Relaxed surfaces of AgCu2PTe4 (I-42m)

Miller indices refer to the conventional cell with roughly a = 6.1 Å, c = 11.7 Å. A slab's termination, or an adsorbate's site, needn't be the most stable one. Unless it was free, the lattice is the bulk crystal's, which may come from another functional.

A (112) slab (3 Ag, 6 Cu, 3 P and 12 Te atoms), relaxed in RPBE with the first 8 atoms held:
24
Lattice="7.3566 0 0 0 8.8818 0 0 0 22.4315" pbc="T T F"
Ag 1.995 0 10.74
Cu 5.673 2.22 10.74
P 1.995 4.441 10.74
Cu 5.673 6.661 10.74
Te 6.857 4.441 11.435
Te 6.663 0 11.691
Te 3.247 2.381 11.688
Te 3.247 6.501 11.688
P 4.749 0 6.961
Ag 4.667 4.441 7.569
Cu 0.999 2.127 7.695
Cu 0.999 6.755 7.695
Te 2.331 0 7.858
Te 5.865 2.007 8.119
Te 1.953 4.441 8.063
Te 5.865 6.875 8.119
P 6.679 0 14.262
Cu 2.996 2.24 14.333
Cu 2.996 6.642 14.333
Ag 6.549 4.441 14.375
Te 4.207 0 15.034
Te 0.535 2.015 15.237
Te 0.535 6.867 15.237
Te 3.918 4.441 15.311

A (112) slab with H added as an adsorbate (3 Ag, 6 Cu, 1 H, 3 P and 12 Te atoms), relaxed in RPBE with the first 16 atoms held:
25
Lattice="7.3566 0 0 0 8.8818 0 0 0 22.4315" pbc="T T F"
P 4.749 0 5.711
Ag 4.667 4.441 6.319
Cu 0.999 2.127 6.445
Cu 0.999 6.755 6.445
Te 2.331 0 6.608
Te 1.953 4.441 6.813
Te 5.865 2.007 6.869
Te 5.865 6.875 6.869
Ag 1.995 0 9.49
Cu 5.673 2.22 9.49
P 1.995 4.441 9.49
Cu 5.673 6.661 9.49
Te 6.857 4.441 10.185
Te 6.663 0 10.441
Te 3.247 2.381 10.438
Te 3.247 6.501 10.438
P 6.676 0 13.024
Cu 2.937 2.135 13.067
Ag 6.746 4.441 13.108
Cu 2.937 6.747 13.067
Te 4.23 0 13.832
Te 3.966 4.441 13.847
Te 0.536 1.987 14.033
Te 0.536 6.895 14.033
H 4.036 4.441 15.531

A (112) slab with H added as an adsorbate (3 Ag, 6 Cu, 1 H, 3 P and 12 Te atoms), relaxed in RPBE with the first 16 atoms held:
25
Lattice="7.3566 0 0 0 8.8818 0 0 0 22.4315" pbc="T T F"
P 4.749 0 5.711
Ag 4.667 4.441 6.319
Cu 0.999 2.127 6.445
Cu 0.999 6.755 6.445
Te 2.331 0 6.608
Te 1.953 4.441 6.813
Te 5.865 2.007 6.869
Te 5.865 6.875 6.869
Ag 1.995 0 9.49
Cu 5.673 2.22 9.49
P 1.995 4.441 9.49
Cu 5.673 6.661 9.49
Te 6.857 4.441 10.185
Te 6.663 0 10.441
Te 3.247 2.381 10.438
Te 3.247 6.501 10.438
P 6.584 0 13.007
Ag 7.271 4.441 12.976
Cu 2.863 2.263 13.072
Cu 2.863 6.619 13.072
Te 4.108 0 13.692
H 5.227 4.441 13.654
Te 0.483 1.93 14.103
Te 0.483 6.952 14.103
Te 3.652 4.441 14.334

A (112) slab with Cl added as an adsorbate (3 Ag, 1 Cl, 6 Cu, 3 P and 12 Te atoms), relaxed in RPBE with the first 16 atoms held:
25
Lattice="7.3566 0 0 0 8.8818 0 0 0 22.4315" pbc="T T F"
P 4.749 0 5.711
Ag 4.667 4.441 6.319
Cu 0.999 2.127 6.445
Cu 0.999 6.755 6.445
Te 2.331 0 6.608
Te 1.953 4.441 6.813
Te 5.865 2.007 6.869
Te 5.865 6.875 6.869
Ag 1.995 0 9.49
Cu 5.673 2.22 9.49
P 1.995 4.441 9.49
Cu 5.673 6.661 9.49
Te 6.857 4.441 10.185
Te 6.663 0 10.441
Te 3.247 2.381 10.438
Te 3.247 6.501 10.438
P 6.653 0 13.02
Cu 2.899 2.134 13.047
Cu 2.899 6.748 13.047
Ag 6.71 4.441 13.082
Te 4.206 0 13.829
Te 3.926 4.441 13.775
Te 0.499 1.988 14.041
Te 0.499 6.894 14.041
Cl 4.052 4.441 16.187

A (112) slab with Cl added as an adsorbate (3 Ag, 1 Cl, 6 Cu, 3 P and 12 Te atoms), relaxed in RPBE with the first 16 atoms held:
25
Lattice="7.3566 0 0 0 8.8818 0 0 0 22.4315" pbc="T T F"
Te 0.535 2.015 5.945
Te 3.918 4.441 5.87
Te 0.535 6.867 5.945
Te 4.207 0 6.148
Cu 2.996 2.24 6.849
Ag 6.549 4.441 6.807
Cu 2.996 6.642 6.849
P 6.679 0 6.919
Te 6.663 0 9.49
Te 3.247 2.381 9.493
Te 3.247 6.501 9.493
Te 6.857 4.441 9.746
Ag 1.995 0 10.441
Cu 5.673 2.22 10.441
P 1.995 4.441 10.441
Cu 5.673 6.661 10.441
Te 5.833 2.111 13.048
Te 1.887 4.579 13.041
Te 5.938 7.008 13.073
Te 2.274 8.862 13.273
Cu 1.028 2.189 13.383
Ag 4.628 4.595 13.551
P 4.692 0.091 14.177
Cu 0.934 6.849 14.203
Cl 1.436 5.462 15.89
